Crystal record: AgCo2AlTe4 (I-42m)

AgCo2AlTe4 was modelled from AgZn2AlTe4 (I-42m; itself a constructed crystal) by replacing Zn by Co.

How was it computed?
Structure relaxed by r2SCAN in our DFT code. Relaxed separately: the hybrid HSE06 (our DFT code), PBEsol (our DFT code) and the machine-learned potential MACE-MPA-0.

Computing times, on virtual CPUs of a shared AMD EPYC server
Method | k-points | One run
r2SCAN (our DFT code) | 9×9×9 | 3.5 min on 1 CPU
PBEsol (our DFT code) | 9×9×9 | 2.5 min on 1 CPU
MS-PBEl (VASP) | 9×9×9 | not given
r2SCAN+rVV10 (our DFT code) | 9×9×9 | 2.2 min on 1 CPU
HSE06 (our DFT code) | 9×9×9 | 2 min on 16 CPUs
HSE06 (VASP) | 5×5×5 | not given
MACE-MPA-0 | n/a | under 1 s on 1 CPU
PBEsol+DMFT (w2dynamics) | 6×6×6 | not given
One run is the wall time to compute the 8-atom cell from scratch, at fixed geometry with those k-points, plus any analysis of its bands, orbitals and charges, which differs between methods. DMFT's k-points and times are for primitive cells, which can have fewer atoms, and one run covers its bands and all the iterations of its loop.

The properties listed below are for a state without spin. A further run found that under PBEsol a magnetic state lies lower, so the missing moment comes from the set-up and isn't that functional's prediction. Bulk AgCo2AlTe4 was computed without spin, since parallel spins gain little or nothing in it. At its relaxed geometry under PBEsol, an antiparallel start keeps its moments and ends about 50 meV per magnetic atom lower, so the moment, gap and stability given are not the ground state's. HSE06 tends to make a metal's bands too wide and its moments too large, so a GGA is often nearer to measurement. The density of states is a broadened average over interpolated bands, and can be 20% or more from the value at the Fermi level itself.

Where are the atoms?
The crystal is tetragonal, I-42m (No. 121), with a = 6.022 Å, c = 11.546 Å. Its sites are Al 2b (0, 0, 1/2); Co 4d (0, 1/2, 1/4); Ag 2a (0, 0, 0); Te 8i (0.257, 0.257, 0.1436).

What is known of its stability?
At 0 K, r2SCAN finds it unstable against strain, though PBEsol finds no imaginary vibration at the zone centre.

What does the calculation predict?
Property | Method and value
Formation energy (eV/atom) | r2SCAN gives 0.016, HSE06 gives 0.056, PBEsol gives 0.036, MACE-MPA-0 gives −0.075
Volume per atom (Å³) | r2SCAN gives 26.17, HSE06 gives 26.12, PBEsol gives 25.43, MACE-MPA-0 gives 27.81
Density of states at E_F (states/eV per atom) | r2SCAN gives 0.83, HSE06 gives 0.44, PBEsol gives 0.87
Highest phonon at Γ (cm⁻¹) | PBEsol gives 299, MACE-MPA-0 gives 283

It has no band gap in r2SCAN, and the states at the Fermi level are mainly Co d. It has none in HSE06 either. Dynamical mean-field theory (PBEsol+DMFT in w2dynamics; U = 7.3 eV and J = 0.88 eV on Co d; a static U of 2 eV on Te p) describes the paramagnet at 600 K. Such results depend on U and J, and some true Mott insulators stay metals. The paramagnet is a metal whose quasiparticles are damped, so its mass enhancement is rough. It has a mass enhancement of 2.6 and unscreened d moments of up to 1.1 μB.